Relaxed crystal structures

In16Ga15Si2P31 (P1), relaxed in r2SCANh:
{"group": "P1", "cell": {"a": 8, "b": 7.998, "c": 22.767, "alpha": 90, "beta": 89.99, "gamma": 89.97}, "sites": [["In", "1a", 0, 0, 0], ["Ga", "1a", 0.4892, 0.001, 0.0005], ["Ga", "1a", -0.004, 0.4886, -0.0012], ["Ga", "1a", 0.4924, 0.4894, -0.0006], ["Ga", "1a", -0.0005, -0.0042, 0.2449], ["Ga", "1a", 0.489, -0.0038, 0.2453], ["Ga", "1a", -0.0022, 0.4946, 0.2465], ["Ga", "1a", 0.4909, 0.4946, 0.2482], ["Ga", "1a", -0.0067, -0.0055, 0.4966], ["Ga", "1a", 0.4949, -0.0055, 0.4966], ["Ga", "1a", -0.0069, 0.4962, 0.4966], ["Ga", "1a", 0.495, 0.4962, 0.4965], ["Ga", "1a", -0.0065, -0.0057, 0.7481], ["Ga", "1a", 0.4944, -0.0058, 0.7477], ["Ga", "1a", -0.0061, 0.4963, 0.7469], ["Ga", "1a", 0.4939, 0.4963, 0.7453], ["Si", "1a", 0.2466, 0.2483, 0.1244], ["In", "1a", 0.7422, 0.2451, 0.1215], ["In", "1a", 0.2462, 0.7464, 0.1244], ["In", "1a", 0.7416, 0.7434, 0.1239], ["In", "1a", 0.2437, 0.2448, 0.3728], ["In", "1a", 0.7446, 0.2439, 0.3723], ["In", "1a", 0.2438, 0.7461, 0.3723], ["In", "1a", 0.7445, 0.7468, 0.3682], ["In", "1a", 0.2436, 0.2447, 0.6217], ["In", "1a", 0.7444, 0.2447, 0.622], ["In", "1a", 0.2435, 0.746, 0.6216], ["In", "1a", 0.7445, 0.7459, 0.6219], ["In", "1a", 0.2471, 0.2482, 0.8713], ["In", "1a", 0.7406, 0.2501, 0.8702], ["In", "1a", 0.2466, 0.7416, 0.8724], ["In", "1a", 0.7405, 0.7406, 0.8751], ["Si", "1a", 0.2557, 0.0129, 0.0648], ["P", "1a", 0.7326, -0.0072, 0.0575], ["P", "1a", 0.2442, 0.4776, 0.0627], ["P", "1a", 0.7447, 0.4954, 0.0552], ["P", "1a", 0.2439, -0.0036, 0.3044], ["P", "1a", 0.7445, 0.002, 0.3007], ["P", "1a", 0.2431, 0.4946, 0.3055], ["P", "1a", 0.7453, 0.4889, 0.3028], ["P", "1a", 0.2438, -0.0051, 0.5534], ["P", "1a", 0.7442, -0.0048, 0.5539], ["P", "1a", 0.2439, 0.4958, 0.5536], ["P", "1a", 0.7441, 0.4954, 0.5542], ["P", "1a", 0.2444, -0.0059, 0.8051], ["P", "1a", 0.7434, -0.0079, 0.8061], ["P", "1a", 0.2463, 0.4959, 0.8028], ["P", "1a", 0.7414, 0.4991, 0.8028], ["P", "1a", 0.012, 0.2483, 0.1847], ["P", "1a", 0.4767, 0.2509, 0.1863], ["P", "1a", -0.0064, 0.7428, 0.1906], ["P", "1a", 0.4943, 0.7411, 0.1924], ["P", "1a", -0.0064, 0.2448, 0.44], ["P", "1a", 0.4946, 0.2449, 0.4397], ["P", "1a", -0.0089, 0.7459, 0.4384], ["P", "1a", 0.4971, 0.7457, 0.4383], ["P", "1a", -0.0062, 0.2445, 0.6901], ["P", "1a", 0.4941, 0.2438, 0.6895], ["P", "1a", -0.0058, 0.7461, 0.6896], ["P", "1a", 0.4937, 0.7469, 0.6889], ["P", "1a", -0.0075, 0.2572, 0.9357], ["P", "1a", 0.4954, 0.2455, 0.9399], ["P", "1a", -0.0024, 0.732, 0.9399], ["P", "1a", 0.4892, 0.7447, 0.9439]]}
